Relaxed point defects in Pa3Ge (Pm-3m)

Each is one defect in a periodic cell, named by the atoms that it adds and removes. Nearby atoms may have rearranged, and its site needn't be the most stable one. Unless it was free, the lattice is the bulk crystal's, which may come from another functional.

One Pa vacancy (Ge12Pa35), relaxed in r2SCAN:
47
Lattice="4.4753 8.9506 4.4753 -4.4753 -13.4258 -17.9011 -17.9011 -13.4258 -4.4753" pbc="T T T"
Ge -13.426 -17.901 -17.901
Pa -15.759 -17.837 -15.673
Pa -13.458 -15.682 -15.685
Pa -11.188 -13.426 -15.663
Pa -6.592 -13.33 -15.658
Pa -2.359 -9.047 -15.669
Pa -8.918 -11.17 -15.642
Pa -15.784 -15.672 -13.518
Ge -13.476 -13.464 -13.457
Pa -6.598 -11.184 -13.498
Ge -17.897 -17.943 -13.389
Ge -8.906 -13.396 -13.448
Pa -11.206 -11.207 -13.433
Ge -4.472 -8.916 -13.387
Pa -2.238 -6.713 -13.426
Pa -15.657 -13.458 -11.169
Pa -11.188 -13.435 -11.215
Pa -13.439 -11.24 -11.189
Pa -8.955 -11.172 -11.209
Pa -6.711 -8.948 -11.177
Pa -4.438 -6.699 -11.174
Pa -17.9 -15.68 -11.149
Pa -15.647 -11.204 -8.958
Pa -11.188 -11.188 -8.951
Ge -8.994 -8.921 -8.974
Pa -6.709 -6.704 -8.984
Pa -4.477 -6.696 -6.752
Pa -15.666 -13.429 -6.724
Pa -13.421 -11.205 -6.692
Pa -11.188 -8.941 -6.686
Pa -8.951 -6.713 -6.713
Pa -2.238 -4.475 -6.713
Ge -13.47 -8.98 -4.453
Ge -8.907 -4.505 -4.452
Ge -4.479 -4.434 -4.512
Pa -2.254 -2.222 -4.468
Ge 0 0 -4.475
Pa -15.778 -11.192 -4.403
Pa -11.192 -6.722 -4.442
Pa -13.463 -6.727 -2.252
Pa -2.244 0.032 -2.257
Pa -6.617 -4.539 -2.228
Pa -4.462 -2.185 -2.237
Ge -13.429 -4.51 -0.038
Pa -6.695 -2.219 0.007
Ge -4.425 0.038 0.031
Pa -2.118 2.246 0.092

One Ge vacancy (Ge11Pa36), relaxed in r2SCAN:
47
Lattice="4.4753 8.9506 4.4753 -4.4753 -13.4258 -17.9011 -17.9011 -13.4258 -4.4753" pbc="T T T"
Ge -13.433 -17.904 -17.904
Pa -15.675 -17.912 -15.675
Pa -13.437 -15.676 -15.673
Pa -11.202 -13.426 -15.652
Pa -6.711 -13.426 -15.666
Pa -4.474 -11.181 -15.657
Ge -17.904 -17.904 -13.433
Pa -15.673 -15.676 -13.437
Ge -13.427 -13.425 -13.427
Ge -8.948 -13.426 -13.428
Pa -11.178 -11.199 -13.43
Pa -6.706 -11.202 -13.437
Ge -4.483 -8.951 -13.418
Pa -2.244 -6.721 -13.427
Pa -15.652 -13.426 -11.202
Pa -11.188 -13.426 -11.188
Pa -13.43 -11.199 -11.178
Pa -8.955 -11.179 -11.198
Pa -6.709 -8.951 -11.192
Pa -4.464 -6.699 -11.196
Pa -11.198 -11.179 -8.955
Ge -8.951 -8.951 -8.951
Pa -2.238 -6.713 -8.951
Ge -13.428 -13.426 -8.948
Pa -6.703 -6.722 -8.946
Pa -15.666 -13.426 -6.711
Pa -13.437 -11.202 -6.706
Pa -11.192 -8.951 -6.709
Pa -8.946 -6.722 -6.703
Pa -4.471 -6.702 -6.723
Pa -2.249 -4.475 -6.699
Pa 0 -2.238 -6.713
Pa -15.657 -11.181 -4.474
Ge -13.418 -8.951 -4.483
Pa -11.196 -6.699 -4.464
Pa -6.723 -6.702 -4.471
Ge -4.474 -4.477 -4.474
Pa -2.228 -2.225 -4.464
Ge 0.003 0.003 -4.468
Pa -13.427 -6.721 -2.244
Pa -8.951 -6.713 -2.238
Pa -6.699 -4.475 -2.249
Pa -4.464 -2.225 -2.228
Pa -2.226 0.011 -2.226
Pa -6.713 -2.238 0
Ge -4.468 0.003 0.003
Pa 2.238 4.475 2.238
